Relaxed point defects in FeCoTiAl (F-43m)

Each is one defect in a periodic cell, named by the atoms that it adds and removes. Nearby atoms may have rearranged, and its site needn't be the most stable one. Unless it was free, the lattice is the bulk crystal's, which may come from another functional.

One Co vacancy (Al16Co15Fe16Ti16, net moment 1.3 μB), relaxed in r2SCAN:
63
Lattice="5.7612 5.7612 -5.7612 -5.7612 5.7612 -5.7612 -5.7612 5.7612 5.7612" pbc="T T T"
Fe -1.44 10.082 -10.056
Ti -2.882 8.641 -8.638
Fe -1.44 7.202 -7.202
Co -1.44 10.082 -7.202
Ti -2.877 5.762 -5.76
Al 0.001 5.761 -5.761
Ti -5.76 8.645 -5.76
Al -2.881 8.642 -5.76
Ti 0.001 8.641 -5.765
Al 2.881 8.641 -5.761
Ti -2.882 11.524 -5.765
Al -2.882 14.403 -5.761
Fe -1.44 4.321 -4.321
Fe -4.305 7.217 -4.305
Co -1.438 7.207 -4.315
Fe 1.456 7.186 -4.336
Co 4.323 7.196 -4.326
Co -4.315 10.085 -4.315
Fe -1.44 10.082 -4.347
Co 1.435 10.08 -4.315
Fe -4.336 12.978 -4.336
Co -1.443 12.957 -4.315
Co -4.326 15.846 -4.326
Ti -2.882 2.884 -2.882
Ti -5.76 5.762 -2.877
Al -2.881 5.762 -2.881
Ti 0.001 5.758 -2.882
Al 2.881 5.761 -2.882
Ti -8.638 8.641 -2.882
Al -5.76 8.642 -2.881
Al 0 8.642 -2.88
Ti -5.765 11.524 -2.882
Al -2.88 11.522 -2.88
Al -5.761 14.403 -2.882
Ti -2.843 8.68 -2.843
Ti -0.038 11.485 -2.843
Fe -1.44 1.466 -1.44
Fe -4.321 4.321 -1.44
Co -1.44 4.321 -1.44
Fe 1.44 4.321 -1.44
Fe -7.202 7.202 -1.44
Co -4.315 7.207 -1.438
Fe -1.44 7.176 -1.44
Co 1.435 7.207 -1.443
Fe -10.056 10.082 -1.44
Co -7.202 10.082 -1.44
Fe -4.347 10.082 -1.44
Co -4.315 12.957 -1.443
Al 0 0 0
Al -5.761 5.761 0.001
Ti -2.882 5.758 0.001
Al 0 5.762 0
Ti -5.765 8.641 0.001
Al -2.88 8.642 0
Ti -0.038 8.68 -0.038
Ti -2.843 11.485 -0.038
Fe -1.44 4.321 1.44
Co -1.443 7.207 1.435
Co -4.315 10.08 1.435
Fe -4.336 7.186 1.456
Al -2.882 5.761 2.881
Al -5.761 8.641 2.881
Co -4.326 7.196 4.323
